Relaxed surfaces of Na2Te2O7 (Imma)

Miller indices refer to the conventional cell with roughly a = 7.2 Å, b = 10.1 Å, c = 7.4 Å. A slab's termination, or an adsorbate's site, needn't be the most stable one. Unless it was free, the lattice is the bulk crystal's, which may come from another functional.

A (011) slab with NaTe5O12 beyond the crystal's formula (Na5O26Te9, net moment 1 μB), relaxed in r2SCAN:
40
Lattice="7.2508 0 0 3.6254 6.2878 0 0 0 26.8311" pbc="T T F"
Te 3.625 3.948 7.525
O 3.625 2.246 8.077
O 5.074 4.729 8.497
O 9.427 4.729 8.497
O 7.251 5.323 9.846
O 1.532 0.545 10.103
O 5.719 0.545 10.103
Na 3.625 1.707 10.287
Te 5.444 4.998 10.409
Te 9.057 4.998 10.409
Te 7.251 1.842 10.47
O 5.633 3.138 10.644
O 8.868 3.138 10.644
O 3.625 4.689 10.951
O 7.251 1.614 12.269
O 5.775 5.201 12.282
O 8.727 5.201 12.282
O 3.625 1.251 12.531
Na 1.813 2.794 13.416
Na 5.438 2.794 13.416
Na 3.625 5.938 13.416
Te 7.251 5.938 13.416
O 7.251 4.338 14.3
O 2.15 0.388 14.549
O 5.101 0.388 14.549
O 3.625 3.975 14.562
O 7.251 0.9 15.88
O 2.008 2.451 16.187
O 5.243 2.451 16.187
Te 1.819 0.59 16.422
Te 5.432 0.59 16.422
Te 3.625 3.747 16.361
Na 7.251 3.882 16.544
O 5.157 5.044 16.728
O 9.344 5.044 16.728
O 3.625 0.265 16.985
O 1.449 0.859 18.334
O 5.802 0.859 18.334
O 7.251 3.342 18.754
Te 7.251 1.641 19.306

A (011) slab with Te6O11 beyond the crystal's formula (Na18O74Te24), relaxed in r2SCAN:
116
Lattice="7.2508 0 0 0 12.5756 0 0 0 32.8366" pbc="T T F"
Te 0 10.135 7.416
O 0 8.441 7.994
O 1.442 10.916 8.413
O 5.809 10.916 8.413
O 2.15 6.599 9.719
O 5.101 6.599 9.719
O 1.924 3.32 9.8
O 5.327 3.32 9.8
O 3.625 11.585 9.762
O 1.512 0.541 9.945
O 5.738 0.541 9.945
Te 0 1.831 10.049
O 0 5.237 9.993
Na 3.625 1.728 10.242
Na 0 7.861 10.164
Te 3.625 8.151 10.215
Te 1.811 11.251 10.327
Te 5.44 11.251 10.327
Te 1.831 4.982 10.547
Te 5.42 4.982 10.547
O 2.022 9.389 10.666
O 5.229 9.389 10.666
O 0 10.986 10.917
O 3.625 4.809 11.228
O 0 2.003 11.861
O 3.625 7.691 11.973
O 2.128 11.575 12.187
O 5.123 11.575 12.187
O 1.444 4.943 12.37
O 5.807 4.943 12.37
O 0 7.312 12.392
O 3.625 1.303 12.503
Na 0 12.249 13.331
Te 3.625 12.237 13.346
Na 1.791 9.108 13.366
Na 5.46 9.108 13.366
Na 1.86 2.772 13.541
Na 5.391 2.772 13.541
Te 0 5.848 13.495
Na 3.625 5.952 13.45
O 3.625 10.585 14.156
O 0 4.242 14.354
O 2.139 0.342 14.496
O 5.112 0.342 14.496
O 1.471 6.633 14.532
O 5.78 6.633 14.532
O 3.625 4.036 14.607
O 0 10.306 14.593
O 0 0.983 15.847
O 3.625 7.269 15.868
O 2.131 2.442 16.104
O 5.12 2.442 16.104
O 1.503 8.737 16.126
O 5.748 8.737 16.126
Te 1.816 0.574 16.391
Te 5.435 0.574 16.391
Na 0 3.726 16.418
Te 3.625 3.726 16.418
Te 1.816 6.878 16.446
Te 5.435 6.878 16.446
Te 0 10.014 16.418
Na 3.625 10.014 16.418
O 2.131 5.01 16.732
O 5.12 5.01 16.732
O 1.503 11.29 16.71
O 5.748 11.29 16.71
O 3.625 0.182 16.969
O 0 6.468 16.989
O 3.625 3.416 18.229
O 0 9.721 18.244
O 1.471 0.819 18.305
O 5.78 0.819 18.305
O 2.139 7.11 18.341
O 5.112 7.11 18.341
O 0 3.21 18.483
O 3.625 9.442 18.68
Te 0 1.604 19.342
Na 1.86 4.68 19.295
Na 5.391 4.68 19.295
Na 3.625 1.499 19.386
Na 0 7.778 19.505
Te 3.625 7.79 19.491
Na 1.791 10.919 19.471
Na 5.46 10.919 19.471
O 3.625 6.149 20.333
O 0 0.14 20.445
O 1.444 2.508 20.467
O 5.807 2.508 20.467
O 2.128 8.452 20.65
O 5.123 8.452 20.65
O 3.625 12.336 20.863
O 0 5.449 20.976
O 3.625 2.642 21.608
O 0 9.041 21.919
O 2.022 10.639 22.171
O 5.229 10.639 22.171
Te 1.831 2.469 22.29
Te 5.42 2.469 22.29
Te 1.811 8.776 22.509
Te 5.44 8.776 22.509
Na 3.625 5.724 22.594
Te 3.625 11.876 22.622
Na 0 12.167 22.672
O 0 2.215 22.844
Te 0 5.621 22.788
O 1.512 6.91 22.891
O 5.738 6.91 22.891
O 1.924 4.132 23.037
O 5.327 4.132 23.037
O 2.15 0.852 23.117
O 5.101 0.852 23.117
O 3.625 8.442 23.075
O 1.442 9.111 24.424
O 5.809 9.111 24.424
O 0 11.587 24.843
Te 0 9.893 25.42

A (011) slab with Te4O5 beyond the crystal's formula (Na18O68Te22), relaxed in r2SCAN:
108
Lattice="7.2508 0 0 0 12.5756 0 0 0 30.4339" pbc="T T F"
O 0.77 11.909 7.635
O 5.441 3.849 7.751
Te 7.204 1.962 8.654
O 1.69 3.225 8.77
O 4.933 6.605 8.838
O 3.369 12.061 8.762
O 0.108 5.583 8.891
O 4.972 9.399 8.95
O 1.985 9.631 9.055
O 5.622 0.81 9.19
Na 3.572 1.923 9.217
Te 2.002 5.005 9.234
Na 6.961 8.064 9.19
Te 3.493 8.194 9.17
Te 1.548 11.515 9.235
Te 5.295 11.471 9.167
Te 5.578 4.847 9.272
O 1.048 0.876 9.837
O 6.522 3.096 10.046
O 3.831 4.259 9.964
O 7.063 10.906 9.966
O 3.536 8.057 10.992
O 4.889 11.364 11.021
O 1.613 5.059 11.116
O 2.044 11.415 11.124
O 5.785 5.313 11.152
O 3.592 1.252 11.417
O 0.176 7.505 11.363
Na 7.181 12.159 12.125
Na 5.283 2.984 12.215
Te 0.084 5.877 12.209
Na 3.697 6.016 12.189
Te 3.517 12.178 12.208
Na 1.941 2.877 12.324
Na 1.757 9.128 12.275
Na 5.405 9.142 12.324
O 0.045 4.255 13.061
O 3.545 10.588 13.105
O 5.105 0.249 13.327
O 2.043 0.353 13.338
O 3.596 4.111 13.434
O 1.568 6.549 13.387
O 5.845 6.635 13.363
O 7.212 10.326 13.418
O 7.211 1.01 14.659
O 3.668 7.27 14.697
O 5.07 2.423 14.799
O 2.109 2.452 14.894
O 1.489 8.714 14.863
O 5.764 8.725 14.926
Te 1.764 0.595 15.212
Te 5.401 0.577 15.185
Na 0 3.726 15.217
Te 3.625 3.726 15.217
Te 1.85 6.875 15.249
Te 5.486 6.857 15.222
Te 0 10.014 15.217
Na 3.625 10.014 15.217
O 5.142 5 15.54
O 1.487 11.303 15.508
O 2.181 5.028 15.635
O 5.761 11.313 15.571
O 3.583 0.181 15.737
O 0.04 6.442 15.775
O 5.683 0.902 17.046
O 3.654 3.34 17
O 0.038 9.702 17.016
O 1.406 0.816 17.071
O 5.208 7.099 17.096
O 2.145 7.202 17.107
O 3.706 9.439 17.329
O 7.206 3.197 17.373
Na 5.31 4.574 18.11
Na 1.846 10.885 18.11
Na 3.554 1.436 18.245
Te 7.166 1.574 18.225
Na 1.968 4.468 18.219
Te 3.734 7.849 18.226
Na 5.493 10.899 18.159
Na 0.07 7.868 18.309
O 3.659 6.2 19.017
O 7.074 12.522 19.071
O 1.466 2.138 19.282
O 5.638 2.393 19.318
O 5.207 8.612 19.31
O 2.362 8.663 19.413
O 3.715 11.97 19.442
O 0.729 4.355 20.388
O 3.419 3.192 20.47
O 0.188 9.121 20.467
O 6.203 6.576 20.597
Te 5.249 2.446 21.2
Te 1.673 2.605 21.162
Na 3.678 5.528 21.217
O 1.629 6.642 21.244
Te 5.703 8.512 21.199
Na 0.289 11.963 21.244
Te 1.956 8.557 21.267
Te 3.758 11.833 21.264
O 5.266 10.397 21.379
O 7.143 1.869 21.543
O 2.279 10.629 21.484
O 2.317 0.847 21.595
O 5.561 4.227 21.664
O 3.882 7.967 21.672
Te 0.047 5.49 21.78
O 1.809 3.603 22.683
O 6.481 8.118 22.799

A (011) slab with Te4O5 beyond the crystal's formula (Na18O68Te22, net moment 2 μB), relaxed in r2SCAN:
108
Lattice="7.2508 0 0 0 12.5756 0 0 0 30.4339" pbc="T T F"
O 0.829 11.976 7.634
O 5.392 3.889 7.733
Te 7.229 1.947 8.656
O 1.705 3.214 8.79
O 3.392 12.069 8.788
O 0.111 5.576 8.88
O 4.947 6.632 8.852
O 4.981 9.412 8.965
O 1.996 9.648 9.036
O 5.632 0.792 9.161
Na 3.612 1.944 9.214
Te 2.008 5.003 9.232
Na 6.973 8.073 9.191
Te 3.502 8.191 9.161
Te 1.56 11.522 9.234
Te 5.283 11.463 9.183
Te 5.576 4.856 9.263
O 1.04 0.875 9.869
O 7.063 10.894 9.929
O 6.506 3.089 10.022
O 3.831 4.28 9.979
O 3.532 8.059 10.983
O 4.908 11.367 11.04
O 1.612 5.065 11.112
O 5.793 5.309 11.148
O 2.047 11.406 11.123
O 3.596 1.247 11.415
O 0.173 7.509 11.363
Na 7.182 12.16 12.124
Na 5.288 2.994 12.209
Te 0.086 5.879 12.205
Na 3.7 6.011 12.178
Te 3.517 12.178 12.214
Na 1.943 2.878 12.317
Na 1.759 9.124 12.277
Na 5.402 9.132 12.33
O 0.049 4.258 13.061
O 3.542 10.586 13.106
O 5.102 0.249 13.332
O 2.042 0.352 13.339
O 3.599 4.109 13.433
O 1.571 6.553 13.383
O 5.844 6.635 13.361
O 7.212 10.326 13.418
O 7.21 1.008 14.661
O 3.669 7.272 14.696
O 5.071 2.423 14.803
O 2.109 2.451 14.894
O 1.49 8.715 14.862
O 5.764 8.724 14.925
Te 1.764 0.595 15.215
Te 5.4 0.577 15.189
Na 0 3.726 15.217
Te 3.625 3.726 15.217
Te 1.851 6.875 15.245
Te 5.487 6.856 15.219
Te 0 10.014 15.217
Na 3.625 10.014 15.217
O 5.142 5 15.54
O 1.486 11.303 15.509
O 2.18 5.028 15.631
O 5.761 11.312 15.572
O 3.582 0.179 15.738
O 0.041 6.443 15.773
O 3.652 3.342 17
O 0.039 9.701 17.016
O 1.407 0.817 17.073
O 5.68 0.898 17.051
O 5.209 7.1 17.095
O 2.149 7.203 17.102
O 3.709 9.441 17.328
O 7.202 3.193 17.373
Na 5.308 4.574 18.116
Na 1.849 10.896 18.104
Te 7.165 1.573 18.229
Na 1.963 4.458 18.225
Te 3.734 7.849 18.22
Na 5.491 10.903 18.157
Na 3.551 1.441 18.256
Na 0.069 7.868 18.31
O 3.655 6.205 19.019
O 7.078 12.518 19.071
O 1.458 2.143 19.286
O 5.639 2.387 19.322
O 5.204 8.621 19.311
O 2.343 8.66 19.394
O 3.719 11.968 19.451
O 0.745 4.362 20.412
O 3.42 3.172 20.455
O 0.188 9.133 20.505
O 6.211 6.577 20.565
Te 5.243 2.449 21.202
Te 1.675 2.595 21.171
Na 3.639 5.507 21.22
Te 5.691 8.505 21.2
Na 0.278 11.955 21.243
O 1.618 6.66 21.273
Te 1.968 8.564 21.251
Te 3.749 11.837 21.272
O 5.255 10.379 21.398
O 2.269 10.615 21.469
O 2.303 0.82 21.582
O 7.14 1.876 21.554
O 5.545 4.237 21.644
O 3.859 7.958 21.646
Te 0.022 5.505 21.778
O 1.859 3.562 22.7
O 6.422 8.052 22.8

A (011) slab with Te4O3 beyond the crystal's formula (Na18O66Te22), relaxed in r2SCAN:
106
Lattice="7.2581 0 0 0.0146 12.563 0 0 0 27.9194" pbc="T T F"
O 4.77 5.75 7.156
O 5.307 3.079 7.322
O 0.29 1.633 7.404
O 3.462 0.694 7.53
O 5.834 8.842 7.452
Te 5.519 1.174 7.557
Te 3.611 4.13 7.681
O 3.446 7.979 7.75
Te 0.034 10.395 7.816
O 1.466 11.757 7.76
Na 0.059 4.13 8.013
Te 1.563 7.303 7.996
Na 3.719 10.465 7.987
O 2.052 5.507 8.129
O 5.844 11.517 8.096
Te 5.203 7.255 8.209
O 6.961 6.471 8.325
Te 1.801 1.027 8.358
O 2.223 2.86 8.627
O 5.462 1.345 9.448
O 4.176 4.323 9.485
O 0.102 10 9.675
O 1.678 7.548 9.864
O 5.012 7.314 10.005
O 2.868 10.075 10.035
O 1.522 0.686 10.109
O 6.775 3.784 10.123
Te 5.249 3.02 10.796
Na 3.398 6.124 11.02
Na 7.021 6.12 11.033
Te 1.515 9.247 10.967
Na 6.932 12.408 11.04
Na 1.552 3.038 11.071
Na 5.154 9.286 11.233
Na 3.338 12.316 11.259
O 3.723 2.203 11.41
O 0.098 8.442 11.794
O 6.377 1.969 12.038
O 5.013 4.578 12.011
O 1.707 5.201 12.094
O 2.877 8.364 12.079
O 1.368 10.856 12.089
O 5.309 11.426 12.199
O 0.852 0.466 13.41
O 4.47 6.775 13.358
O 1.075 3.089 13.572
O 6.832 5.679 13.602
O 4.701 9.335 13.69
O 3.197 11.943 13.7
Te 1.421 5.006 13.897
Te 5.059 5.007 13.912
Na 3.228 1.861 13.96
Te 6.857 1.861 13.96
Te 3.235 8.143 13.96
Na 6.864 8.143 13.96
Te 1.411 11.278 14.007
Te 5.049 11.279 14.022
O 3.273 4.342 14.22
O 1.769 6.95 14.229
O 5.381 0.633 14.347
O 6.897 10.606 14.318
O 5.603 3.256 14.509
O 2 9.51 14.561
O 1.161 4.859 15.72
O 5.102 5.429 15.831
O 3.593 7.921 15.841
O 4.763 11.084 15.825
O 0.078 1.753 15.881
O 1.457 11.707 15.908
O 6.372 7.843 16.125
O 2.732 1.519 16.509
Na 3.132 3.969 16.661
Na 1.316 6.999 16.686
Na 4.904 0.684 16.849
Na 6.796 3.877 16.879
Na 3.072 10.161 16.9
Na 6.707 10.165 16.887
Te 4.955 7.038 16.952
Te 1.207 0.702 17.124
O 4.933 3.036 17.81
O 6.953 12.501 17.796
O 3.601 6.21 17.885
O 1.458 8.971 17.914
O 4.792 8.737 18.056
O 6.368 6.285 18.244
O 2.293 11.962 18.434
O 0.993 2.377 18.471
O 4.232 0.862 19.293
Te 4.655 2.695 19.562
O 6.767 9.814 19.595
Te 1.267 9.03 19.711
O 0.626 4.768 19.824
O 4.418 10.778 19.791
Na 2.751 5.82 19.933
Te 4.906 8.982 19.924
Na 6.411 12.155 19.907
Te 6.436 5.89 20.104
O 5.004 4.528 20.159
O 3.024 8.306 20.169
Te 2.859 12.155 20.238
Te 0.936 2.548 20.362
O 2.994 3.028 20.389
O 6.165 2.089 20.515
O 0.636 7.443 20.468
O 1.148 0.643 20.597
O 1.7 10.535 20.764

A (011) slab with Te4O beyond the crystal's formula (Na18O64Te22), relaxed in r2SCAN:
104
Lattice="7.2508 0 0 0 12.5756 0 0 0 27.9194" pbc="T T F"
O 0.839 12.14 6.37
Te 0.42 1.587 6.828
O 0.053 6.079 7.353
O 3.437 12.072 7.418
O 5.984 1.324 7.518
O 4.713 6.702 7.468
O 1.997 9.751 7.596
O 0.655 3.463 7.717
Te 5.728 5.117 7.682
O 4.996 9.457 7.765
Te 5.372 11.413 7.805
Te 1.937 4.921 7.856
Te 3.45 8.245 7.895
Na 7.127 8.344 7.95
Te 1.68 11.569 7.998
Na 3.794 1.74 8.088
O 3.459 3.89 8.208
O 1.379 0.968 8.379
O 7.198 10.992 8.652
O 5.826 5.077 9.569
O 1.617 5.199 9.712
O 3.478 8.124 9.705
O 5.034 11.589 9.658
O 2.173 11.44 9.84
O 0.089 7.522 9.982
O 3.651 1.301 10.235
Te 0.002 5.899 10.863
Na 7.234 12.17 10.879
Na 3.584 6.092 11.036
Te 3.625 12.205 10.988
Na 2.004 2.963 11.066
Na 5.283 2.998 11.129
Na 5.502 9.047 11.142
Na 1.789 9.099 11.137
O 0.025 4.196 11.598
O 3.695 10.565 11.781
O 5.768 6.534 11.883
O 5.19 0.239 12.077
O 2.093 0.26 12.086
O 1.408 6.541 12.078
O 0.068 10.417 12.132
O 3.622 4.114 12.196
O 3.52 7.297 13.302
O 0.002 1.026 13.451
O 5.742 8.875 13.547
O 2.154 2.415 13.577
O 5.079 2.389 13.555
O 1.45 8.734 13.592
Na 0.01 3.76 13.903
Te 7.234 10.008 13.92
Te 1.813 0.582 13.96
Te 5.438 0.582 13.96
Te 3.642 3.732 14
Te 1.813 6.87 13.96
Te 5.438 6.87 13.96
Na 3.615 9.979 14.017
O 2.175 5.005 14.327
O 1.472 11.324 14.343
O 5.135 4.865 14.373
O 5.797 11.35 14.364
O 3.623 0.138 14.468
O 0.105 6.442 14.617
O 0.004 9.625 15.723
O 1.532 0.904 15.833
O 5.687 0.925 15.843
O 3.558 3.322 15.788
O 2.218 7.199 15.841
O 5.108 7.205 16.037
O 7.181 3.175 16.138
O 3.6 9.543 16.321
Na 1.837 4.64 16.782
Na 5.374 4.693 16.778
Na 5.593 10.741 16.791
Te 0 1.535 16.931
Na 0.042 7.647 16.883
Na 1.622 10.777 16.854
Na 3.642 1.569 17.041
Te 3.623 7.841 17.057
O 7.225 12.438 17.684
O 3.536 6.218 17.938
O 1.453 2.3 18.08
O 0.147 5.616 18.214
O 2.009 8.54 18.207
O 5.842 2.151 18.261
O 5.051 8.662 18.35
O 3.678 2.748 19.267
O 2.246 0.196 19.54
O 0.166 9.85 19.711
Na 7.082 12 19.831
Te 1.945 2.17 19.921
Na 3.75 5.396 19.969
Te 0.176 5.495 20.024
Te 5.504 2.327 20.114
Te 1.688 8.818 20.063
O 5.88 4.283 20.155
Te 5.148 8.623 20.238
O 2.971 10.276 20.203
O 1.628 3.988 20.324
O 4.892 12.415 20.401
O 0.188 1.668 20.502
O 6.163 7.037 20.451
O 3.573 7.661 20.567
Te 3.206 12.153 21.091
O 2.786 1.599 21.55

A (011) slab with Te4O3 beyond the crystal's formula (Na18O66Te22), relaxed in r2SCAN:
106
Lattice="7.2581 0 0 0.0146 12.563 0 0 0 27.9194" pbc="T T F"
O 4.91 3.078 7.229
O 1.663 9.258 7.247
O 3.69 7.438 7.27
O 6.864 7.525 7.346
O 7.227 1.753 7.643
Te 1.666 7.468 7.628
O 1.136 11.919 7.583
Te 5.309 1.042 7.709
O 3.352 0.412 7.831
Te 6.964 10.481 7.843
O 2.163 2.892 7.9
Na 7.087 3.99 7.913
Te 3.709 4.328 7.909
O 5.355 5.518 7.879
Na 3.325 10.629 7.972
Te 1.632 1.08 8.253
Te 5.258 7.42 8.281
O 5.236 9.322 8.352
O 5.783 11.847 8.575
O 5.147 1.515 9.549
O 1.663 7.508 9.531
O 0.207 10.161 9.635
O 3.795 4.115 9.781
O 1.5 0.945 10.046
O 6.607 3.845 10.09
O 5.161 7.165 10.067
O 2.96 9.995 10.058
Te 5.173 3.026 10.918
Te 1.527 9.208 10.881
Na 6.965 12.407 10.945
Na 5.148 9.376 11.036
Na 3.389 12.426 11.131
Na 1.515 3.039 11.209
Na 6.971 6.046 11.231
Na 3.439 6.139 11.16
O 0.087 8.373 11.64
O 3.729 2.204 11.699
O 6.451 2.031 12.033
O 1.345 10.822 12.003
O 5.043 4.598 12.11
O 2.791 8.237 12.052
O 5.32 11.48 12.104
O 1.71 5.19 12.19
O 0.832 0.478 13.353
O 4.498 6.77 13.425
O 1.074 3.079 13.642
O 4.673 9.364 13.56
O 3.186 11.942 13.598
O 6.848 5.683 13.703
Te 1.402 11.275 13.902
Te 5.037 11.284 13.915
Na 3.228 1.861 13.96
Te 6.857 1.861 13.96
Te 1.433 5.001 14.005
Te 5.068 5.01 14.017
Te 3.235 8.143 13.96
Na 6.864 8.143 13.96
O 6.88 10.602 14.216
O 5.382 0.643 14.277
O 3.284 4.343 14.322
O 1.797 6.921 14.36
O 1.972 9.515 14.494
O 5.623 3.244 14.567
O 4.76 11.095 15.73
O 1.15 4.805 15.816
O 1.427 11.687 15.809
O 0.005 1.691 15.887
O 5.125 5.463 15.916
O 3.678 8.048 15.867
O 2.726 1.518 16.221
O 6.383 7.912 16.279
Na 4.941 0.683 16.711
Na 6.757 10.239 16.688
Na 3.081 3.859 16.788
Na 3.031 10.146 16.759
Na 1.322 6.909 16.883
Te 1.283 0.696 17.001
Na 6.763 3.878 16.974
Te 4.943 7.077 17.039
O 7.121 12.441 17.829
O 4.956 2.777 17.873
O 3.51 6.29 17.862
O 1.309 9.12 17.853
O 2.675 12.17 18.139
O 6.263 6.124 18.284
O 1.308 2.207 18.37
O 4.807 8.777 18.389
O 0.687 4.438 19.344
O 1.234 6.963 19.568
Te 1.212 8.865 19.638
Te 4.823 2.642 19.667
Na 3.145 5.656 19.947
O 4.293 0.83 20.019
O 1.115 10.767 20.04
Te 2.761 11.957 20.01
Na 6.642 12.295 20.007
O 3.103 3.31 20.089
Te 6.764 5.804 20.077
Te 1.146 2.68 20.21
O 6.487 1.969 20.277
O 5.334 4.366 20.336
Te 4.804 8.817 20.291
O 2.78 8.847 20.65
O 6.864 8.76 20.573
O 1.546 0.644 20.691
O 4.807 7.027 20.672

A (011) slab with Te4O3 beyond the crystal's formula (Na18O66Te22, net moment 2 μB), relaxed in r2SCAN:
106
Lattice="7.2581 0 0 0.0146 12.563 0 0 0 27.9194" pbc="T T F"
O 4.766 3.026 7.34
O 1.696 9.197 7.342
O 3.669 7.385 7.363
O 6.899 7.559 7.416
O 7.158 1.642 7.524
Te 1.664 7.404 7.723
O 1.28 11.748 7.693
Te 5.28 0.969 7.838
Te 7.078 10.455 7.848
O 5.402 5.519 7.948
Na 7.008 3.88 7.983
Te 3.625 4.335 7.996
O 2.046 3.132 8.138
Na 3.359 10.578 8.059
Te 1.67 1.084 8.169
Te 5.275 7.395 8.334
O 5.227 9.285 8.389
O 3.495 0.304 8.514
O 5.939 11.835 8.658
O 1.662 7.48 9.649
O 5.425 1.559 9.679
O 0.204 10.025 9.681
O 3.845 4.125 9.884
O 1.343 1.017 9.955
O 5.188 7.166 10.132
O 6.629 3.934 10.233
O 2.964 9.947 10.154
Te 5.193 3.047 10.947
Te 1.51 9.162 10.901
Na 6.925 12.456 10.862
Na 5.192 9.393 10.963
Na 3.337 12.48 10.96
Na 1.543 3.041 11.096
Na 3.463 6.129 11.176
Na 6.977 6.06 11.25
O 3.776 2.199 11.734
O 0.111 8.359 11.742
O 1.304 10.837 12.013
O 6.49 2.061 12.104
O 2.792 8.167 12.105
O 5.309 11.492 12.083
O 5.01 4.621 12.199
O 1.737 5.167 12.253
O 0.814 0.484 13.344
O 4.521 6.779 13.485
O 4.638 9.368 13.522
O 3.154 11.943 13.54
O 1.075 3.049 13.685
O 6.851 5.661 13.727
Te 1.39 11.277 13.864
Te 5.019 11.301 13.873
Na 3.228 1.861 13.96
Te 6.857 1.861 13.96
Te 1.451 4.984 14.046
Te 3.235 8.143 13.96
Na 6.864 8.143 13.96
Te 5.08 5.008 14.056
O 5.38 0.673 14.235
O 6.877 10.624 14.193
O 3.316 4.342 14.379
O 1.832 6.917 14.397
O 1.949 9.506 14.434
O 5.641 3.239 14.575
O 4.733 11.118 15.667
O 1.46 11.664 15.721
O 7.224 1.661 15.815
O 1.161 4.793 15.836
O 3.678 8.118 15.815
O 5.166 5.448 15.907
O 2.679 1.523 16.186
O 6.359 7.926 16.177
Na 3.007 10.156 16.743
Na 6.751 10.225 16.669
Na 4.912 0.681 16.824
Te 1.262 0.675 16.972
Na 3.133 3.805 16.959
Na 1.278 6.892 16.956
Te 4.96 7.123 17.018
Na 6.803 3.829 17.058
O 7.099 12.351 17.687
O 3.506 6.338 17.765
O 1.282 9.119 17.787
O 5.112 2.705 17.964
O 2.625 12.16 18.036
O 1.03 2.163 18.24
O 6.266 6.26 18.239
O 4.808 8.805 18.271
O 0.531 4.45 19.261
O 2.961 3.418 19.405
O 1.243 7 19.53
Te 1.195 8.89 19.586
O 4.409 0.59 19.781
Te 4.786 2.638 19.751
Na 3.111 5.707 19.861
Te 2.845 11.95 19.923
Na 6.72 12.405 19.937
O 1.068 10.766 19.971
Te 1.175 2.753 20.082
Te 6.65 5.83 20.072
O 5.19 4.537 20.226
Te 4.806 8.881 20.197
O 6.556 2.08 20.395
O 6.83 8.726 20.504
O 1.69 0.696 20.579
O 4.774 7.088 20.578
O 2.801 8.9 20.556

A (011) slab with Te6O6 beyond the crystal's formula (Na16O62Te22), relaxed in r2SCAN:
100
Lattice="7.2581 0 0 0.0146 12.563 0 0 0 27.9194" pbc="T T F"
O 0.279 6.612 7.202
O 3.435 7.301 7.255
O 2.086 2.968 7.506
O 3.292 0.282 7.611
Te 5.501 6.867 7.599
O 0.987 11.633 7.61
O 4.88 2.682 7.673
O 1.497 8.991 7.663
Te 1.454 1.033 7.812
Te 5.152 0.744 7.899
Te 6.957 10.185 7.866
Te 3.517 4.096 7.969
Na 3.168 10.487 7.965
Te 1.788 7.2 8.113
O 5.348 11.27 8.317
O 5.735 8.452 8.574
O 2.112 5.471 8.793
O 5.308 5.839 9.117
O 1.368 1.063 9.637
O 5.127 0.911 9.768
O 3.468 3.647 9.812
O 0.083 10.23 9.779
O 1.532 7.584 9.953
O 2.864 10.067 10.15
Te 5.054 2.825 10.858
Na 3.339 5.949 10.886
Na 5.168 9.484 10.906
Te 1.418 9.306 10.984
Na 7.027 12.423 10.955
Na 7.04 6.205 11.116
Na 3.381 12.322 11.107
Na 1.651 2.891 11.173
O 3.745 2.017 11.827
O 7.25 8.504 11.807
O 4.998 4.601 12.027
O 6.569 1.986 12.093
O 1.653 5.135 12.137
O 2.786 8.329 12.114
O 1.33 10.915 12.138
O 5.35 11.443 12.172
O 4.484 6.788 13.36
O 0.896 0.489 13.497
O 6.811 5.675 13.609
O 4.681 9.352 13.65
O 1.066 3.071 13.667
O 3.199 11.902 13.67
Te 5.042 5.002 13.882
Na 3.228 1.861 13.96
Te 6.857 1.861 13.96
Te 1.405 5.002 13.95
Te 3.235 8.143 13.96
Na 6.864 8.143 13.96
Te 1.428 11.283 14.037
Te 5.065 11.283 13.969
O 3.271 4.383 14.249
O 5.389 0.651 14.253
O 1.789 6.933 14.27
O 6.918 10.61 14.31
O 5.56 3.233 14.422
O 1.986 9.497 14.559
O 1.12 4.842 15.747
O 7.144 1.736 15.827
O 5.14 5.37 15.782
O 3.684 7.956 15.805
O 4.817 11.15 15.783
O 1.472 11.684 15.893
O 2.71 1.705 16.093
O 6.478 7.781 16.112
Na 4.804 0.832 16.747
Na 3.089 3.963 16.813
Na 6.688 10.08 16.804
Te 5.052 6.979 16.936
Na 6.701 3.862 16.964
Na 1.302 6.801 17.014
Na 3.131 10.336 17.034
Te 1.401 0.897 17.061
O 3.606 6.218 17.769
O 4.938 8.701 17.967
O 2.987 0.075 18.108
O 6.387 6.055 18.141
O 1.328 2.811 18.151
O 5.088 2.659 18.282
O 1.162 10.446 18.802
O 4.358 10.814 19.127
O 0.735 7.833 19.346
O 1.122 5.015 19.603
Te 4.682 9.085 19.806
Te 1.303 2.978 20.02
Na 3.302 5.798 19.955
Te 2.953 12.189 19.951
Te 5.001 2.689 20.107
Te 6.772 6.1 20.054
O 1.576 1.04 20.246
O 3.164 3.44 20.308
O 5.483 4.652 20.31
O 4.972 7.294 20.257
Te 0.969 9.418 20.32
O 4.369 0.754 20.413
O 3.035 8.984 20.665
O 6.191 9.673 20.717
